Relaxed point defects in Ti2NbC2 (C2/c)

Each is one defect in a periodic cell, named by the atoms that it adds and removes. Nearby atoms may have rearranged, and its site needn't be the most stable one. Unless it was free, the lattice is the bulk crystal's, which may come from another functional.

As in place of one C atom (AsC23Nb12Ti24), relaxed in r2SCAN:
60
Lattice="0 9.2661 0 -6.2787 -4.6331 -5.0724 -3.47 0 10.1289" pbc="T T T"
Nb -6.694 -0.646 -3.817
C -3.139 -0.743 -2.472
C -5.788 0.787 -2.546
C -5.845 3.812 -2.503
Ti -4.903 -0.62 -1.252
Nb -7.571 0.638 -1.282
Ti -2.235 4.008 -1.273
Nb -4.91 5.268 -1.261
Nb -2.227 0.674 -1.239
Ti -4.922 2.297 -1.243
Ti -2.245 6.941 -1.231
C -6.703 -3.84 0.002
C -6.653 -0.808 -0.02
C -4.035 0.8 0.024
C -3.966 3.822 -0.01
C -1.342 5.423 0.013
C -1.327 8.462 0.009
Ti -5.771 -2.314 1.247
Ti -8.428 2.328 1.228
Nb -5.766 3.961 1.231
Ti -3.092 5.246 1.25
Nb -3.145 -0.664 1.268
Ti -5.783 0.631 1.262
Ti -3.126 2.318 1.285
Ti -0.45 6.948 1.281
Ti -0.585 0.568 1.408
C -4.916 -0.813 2.54
C -7.515 0.796 2.509
C -7.56 3.819 2.517
C -2.211 3.821 2.533
C -4.801 5.416 2.481
C -2.243 0.779 2.576
Nb -6.522 5.221 3.706
Ti -6.659 -0.63 3.795
Nb -3.995 0.621 3.806
Ti -6.629 2.294 3.779
Ti -1.316 2.295 3.818
Ti -3.933 3.983 3.787
Ti -3.956 6.924 3.778
Ti -1.316 8.603 3.839
C -8.387 -0.744 5.048
C -5.699 3.829 5.036
C -3.091 5.442 5.046
As -8.491 -3.708 5.082
C -5.78 0.792 5.066
C -3.066 8.454 5.053
Nb -4.842 -0.631 6.336
Ti -2.164 0.63 6.318
Ti -7.506 0.665 6.34
Ti -4.821 2.332 6.283
Nb -2.165 4.013 6.303
Ti -4.834 5.298 6.304
Nb -7.421 3.864 6.442
Ti -7.378 -2.19 6.492
C -3.988 3.897 7.545
C -3.926 0.817 7.561
C -6.569 5.442 7.608
Ti -3.124 2.442 8.642
Ti -3.112 8.506 8.739
Nb -3.036 5.313 8.846
